Relaxed structures from a DFT study of Ruddlesden-Popper Sr3Hf2O7; (001) film at +2% biaxial strain

They can include metastable forms, forms that only their symmetry keeps from distorting, and reference structures, such as a clean host or a free molecule. Many lattices were held, and may come from another functional. Learned potentials proposed many of the starting structures, and made any amorphous part.

A crystal, started in the Ruddlesden–Popper n = 2 structure (Sr3Hf2O7), loosely relaxed in PBEsol while clamped as a (001) film:
{"group": "C2/m", "cell": {"a": 5.886, "b": 20.365, "c": 5.886, "beta": 90.0}, "sites": [["Hf", "8j", 0.247, 0.0997, 0.2469], ["O", "4g", 0, 0.1186, 0], ["O", "4g", 0, 0.4099, 0], ["O", "4h", 0, 0.1045, 0.5], ["O", "4h", 0, 0.4186, 0.5], ["O", "4i", 0.18, 0, 0.2124], ["O", "8j", 0.1863, 0.3019, 0.7179], ["Sr", "4i", 0.2458, 0.5, 0.2454], ["Sr", "8j", 0.2334, 0.3133, 0.2693]]}

A crystal, started in the Ruddlesden–Popper n = 2 structure (Sr3Hf2O7), loosely relaxed in PBEsol while clamped as a (001) film:
{"group": "Cm", "cell": {"a": 5.886, "b": 20.366, "c": 5.886, "beta": 90.0}, "sites": [["Hf", "4b", 0.4934, 0.4003, 0.9947], ["Hf", "4b", 0.4994, 0.0997, 0.5007], ["O", "2a", 0.0669, 0.5, 0.5332], ["O", "2a", 0.4261, 0.5, 0.9602], ["O", "4b", 0.0603, 0.1981, 0.0295], ["O", "4b", 0.2444, 0.3952, 0.2457], ["O", "4b", 0.2447, 0.0815, 0.2494], ["O", "4b", 0.2482, 0.3815, 0.7459], ["O", "4b", 0.2483, 0.0899, 0.7496], ["O", "4b", 0.4324, 0.1981, 0.4669], ["Sr", "2a", 0.0008, 0, 0.5037], ["Sr", "2a", 0.4921, 0, 0.9947], ["Sr", "4b", 0.0129, 0.1868, 0.4778], ["Sr", "4b", 0.4798, 0.1867, 0.0156]]}

A crystal, started in the Ruddlesden–Popper n = 2 structure (Sr3Hf2O7), relaxed in PBEsol while clamped as a (001) film:
{"group": "Cmc2_1", "cell": {"a": 20.41, "b": 5.886, "c": 5.886}, "sites": [["Hf", "8b", 0.0996, 0.2523, 0.0068], ["O", "4a", 0, 0.324, 0.9966], ["O", "8b", 0.0844, 0.0216, 0.2814], ["O", "8b", 0.1124, 0.4745, 0.7333], ["O", "8b", 0.1979, 0.1817, 0.0327], ["Sr", "4a", 0, 0.2446, 0.5333], ["Sr", "8b", 0.1876, 0.2353, 0.4815]]}

A crystal, started in the Ruddlesden–Popper n = 2 structure (Sr3Hf2O7), relaxed in r2SCAN+rVV10 while clamped as a (001) film:
{"group": "Cmc2_1", "cell": {"a": 20.491, "b": 5.883, "c": 5.883}, "sites": [["Hf", "8b", 0.0994, 0.2521, 0.0074], ["O", "4a", 0, 0.3198, 0.9993], ["O", "8b", 0.0851, 0.0183, 0.2776], ["O", "8b", 0.1112, 0.4786, 0.7374], ["O", "8b", 0.1978, 0.1862, 0.0268], ["Sr", "4a", 0, 0.246, 0.5279], ["Sr", "8b", 0.1873, 0.2363, 0.4878]]}

A crystal, started in the Ruddlesden–Popper n = 2 structure (Sr3Hf2O7), relaxed in LDA while clamped as a (001) film:
{"group": "Cmc2_1", "cell": {"a": 20.214, "b": 5.834, "c": 5.834}, "sites": [["Hf", "8b", 0.0996, 0.2522, 0.0067], ["O", "4a", 0, 0.3271, 0.9952], ["O", "8b", 0.0838, 0.0228, 0.2825], ["O", "8b", 0.1129, 0.4729, 0.7316], ["O", "8b", 0.1982, 0.1796, 0.0348], ["Sr", "4a", 0, 0.2441, 0.5354], ["Sr", "8b", 0.1877, 0.236, 0.4796]]}
